Relaxed structures from a DFT study of the etch step (*O)SiF3 + CH2F2(g) → *OCH2F + SiF4(g) (CH2F2 breaking the last Si-O back bond; once the site has reacted with 2 HF) on α-cristobalite SiO2(101) with 4.9 single silanols per nm²

They can include metastable forms, forms that only their symmetry keeps from distorting, and reference structures, such as a clean host or a free molecule. Many lattices were held, and may come from another functional. Learned potentials proposed many of the starting structures, and made any amorphous part.

A slab (1 C, 1 F, 19 H, 63 O and 31 Si atoms), relaxed in r2SCAN+rVV10 with the first 40 atoms held:
115
Lattice="12.8567 0 0 -2.0524 12.6918 0 0 0 25" pbc="T T F"
H 7.08 2.814 6
H 3.353 5.987 6
H -0.375 9.16 6
H 8.755 12.333 6
H 1.73 0.184 6.474
H 10.859 3.357 6.474
H 7.132 6.53 6.474
H 3.405 9.703 6.474
O 5.86 1.102 7.332
O 2.133 4.275 7.332
O 11.262 7.448 7.332
O 7.535 10.621 7.332
Si 6.589 2.542 7.355
Si 2.862 5.715 7.355
Si -0.866 8.888 7.355
Si 8.264 12.061 7.355
Si 2.254 0.295 7.843
O 9.267 0.518 7.774
Si 11.383 3.467 7.843
O 5.539 3.691 7.774
Si 7.656 6.64 7.843
O 1.812 6.864 7.774
Si 3.929 9.813 7.843
O 10.941 10.037 7.774
O 0 2.816 7.898
O 9.129 5.989 7.898
O 5.402 9.162 7.898
O 1.675 12.335 7.898
Si 5.232 0.017 8.345
O 2.383 1.84 8.29
Si 1.505 3.19 8.345
O 11.512 5.013 8.29
Si 10.634 6.363 8.345
O 7.785 8.186 8.29
Si 6.907 9.536 8.345
O 4.058 11.358 8.29
O 7.806 2.577 8.414
O 4.078 5.75 8.414
O 0.351 8.923 8.414
O 9.481 12.096 8.414
Si 9.107 1.719 8.845
Si 10.777 11.238 8.849
O 10.407 2.674 8.868
Si 5.379 4.892 8.852
O 6.679 5.85 8.861
Si 1.651 8.066 8.856
O 2.954 9.022 8.864
O -0.774 12.19 8.864
O 1.534 3.871 9.806
O 10.657 7.046 9.807
O 6.939 10.154 9.829
O 5.267 0.609 9.852
O 8.931 1.112 10.348
O 5.212 4.289 10.339
O 10.533 10.673 10.339
O 1.459 7.506 10.36
H 5.458 12.048 10.925
O 0.085 2.244 11.232
Si 0.858 3.667 11.25
O 9.051 5.549 11.221
Si 9.939 6.9 11.239
Si 4.514 0.475 11.282
Si 6.2 10.014 11.262
O 1.625 11.773 11.285
O 5.384 8.623 11.353
O 5.165 11.262 11.407
O 3.508 1.736 11.475
O 8.99 8.162 11.549
O -0.171 4.876 11.554
Si 9.465 1.523 11.828
Si 5.666 4.557 11.874
Si 1.903 7.744 11.903
Si 11.021 10.915 11.862
O 9.612 3.12 11.992
O -0.395 10.222 12.069
O 10.895 0.873 12.175
O 7.143 3.968 12.172
O 5.75 6.139 12.169
O 3.36 7.123 12.187
O -1.65 12.488 12.182
Si 8.686 4.411 12.313
O 1.994 9.315 12.271
Si 12.465 1.188 12.37
O 2.007 3.705 12.389
O 11.087 6.837 12.38
Si 4.911 7.498 12.43
O 7.352 10.072 12.395
Si 1.13 10.676 12.363
O 5.526 0.594 12.536
H 4.232 12.684 12.562
Si 3.324 2.803 12.686
Si -0.439 5.978 12.713
Si 8.684 9.229 12.737
O 8.333 0.922 12.828
O 4.604 3.783 12.82
O 0.822 6.98 12.841
O 9.946 10.237 12.862
O -0.112 1.827 13.84
O 8.99 4.95 13.818
O 1.287 11.386 13.823
O 5.119 8.03 13.941
H 0.814 1.804 14.132
O 2.97 2.019 14.073
H 9.926 4.983 14.074
O -0.815 5.229 14.115
O 8.338 8.458 14.127
C 8.36 1.05 14.211
H 3.446 1.194 14.232
H 6.021 8.234 14.222
H -0.353 4.409 14.324
H 8.8 7.637 14.328
H 9.133 1.754 14.549
H 7.365 1.347 14.554
H 1.222 10.823 14.598
F 6.599 12.515 14.766
